Relaxed surfaces of Hf5ZrC4 (C2/m)

Miller indices refer to the conventional cell with roughly a = 14.3 Å, b = 3.3 Å, c = 6.6 Å, beta = 104.3°. A slab's termination, or an adsorbate's site, needn't be the most stable one. Unless it was free, the lattice is the bulk crystal's, which may come from another functional.

A (100) slab with F added as an adsorbate (C16FHf20Zr4), relaxed in r2SCAN with the first 20 atoms held:
41
Lattice="-6.606 0 0 -3.303 -6.6045 0 0 0 26.5781" pbc="T T F"
C -6.606 -0.215 6.225
C -3.303 -0.215 6.225
Hf -8.257 -5.299 6.401
Hf -4.954 -5.299 6.401
Hf -4.954 -1.749 6.382
Hf -1.651 -1.749 6.382
C -8.257 -5.151 8.597
C -4.954 -5.151 8.597
Hf -6.606 -3.512 8.552
Hf -3.303 -3.512 8.552
C -4.954 -1.909 8.565
C -1.651 -1.909 8.565
Zr -6.606 -0.225 8.623
Zr -3.303 -0.225 8.623
Hf -8.257 -5.274 10.854
Hf -4.954 -5.274 10.854
Hf -4.954 -1.79 10.873
Hf -1.651 -1.79 10.873
C -6.606 -0.209 10.936
C -3.303 -0.209 10.936
C -4.954 -1.969 13.15
C -1.652 -1.969 13.15
Hf -6.606 -3.506 13.203
Hf -3.303 -3.508 13.217
Hf -6.606 -0.393 13.204
Hf -3.303 -0.393 13.196
Hf -8.251 -5.279 15.514
Hf -4.961 -5.279 15.514
C -3.303 -3.652 15.48
C -6.606 -3.63 15.465
Zr -4.954 -1.96 15.466
Zr -1.652 -1.96 15.466
C -6.606 -0.262 15.525
C -3.303 -0.286 15.507
Hf -3.303 -3.562 17.748
Hf -6.606 -3.494 17.655
Hf -3.303 -0.443 17.678
Hf -6.606 -0.376 17.769
C -4.954 -1.975 17.858
C -1.652 -1.975 17.858
F -3.304 -5.267 19.089

A (100) slab with F added as an adsorbate (C16FHf20Zr4), relaxed in r2SCAN with the first 20 atoms held:
41
Lattice="-6.606 0 0 -3.303 -6.6045 0 0 0 26.5781" pbc="T T F"
C -6.606 -0.215 6.225
C -3.303 -0.215 6.225
Hf -8.257 -5.299 6.401
Hf -4.954 -5.299 6.401
Hf -4.954 -1.749 6.382
Hf -1.651 -1.749 6.382
C -8.257 -5.151 8.597
C -4.954 -5.151 8.597
Hf -6.606 -3.512 8.552
Hf -3.303 -3.512 8.552
C -4.954 -1.909 8.565
C -1.651 -1.909 8.565
Zr -6.606 -0.225 8.623
Zr -3.303 -0.225 8.623
Hf -8.257 -5.274 10.854
Hf -4.954 -5.274 10.854
Hf -4.954 -1.79 10.873
Hf -1.651 -1.79 10.873
C -6.606 -0.209 10.936
C -3.303 -0.209 10.936
C -4.954 -1.982 13.135
C -1.651 -1.987 13.134
Hf -6.608 -3.525 13.224
Hf -3.301 -3.525 13.224
Hf -6.603 -0.407 13.207
Hf -3.306 -0.407 13.207
Hf -4.954 -5.281 15.37
Zr -4.954 -1.973 15.438
Zr -1.651 -1.961 15.438
Hf -8.257 -5.281 15.494
C -6.593 -3.648 15.506
C -3.316 -3.648 15.506
C -6.618 -0.28 15.53
C -3.291 -0.28 15.53
Hf -6.625 -3.47 17.669
Hf -3.284 -3.47 17.669
Hf -6.586 -0.463 17.683
Hf -3.323 -0.463 17.683
F -4.954 -5.268 17.946
C -4.954 -1.983 17.863
C -1.651 -1.957 17.86
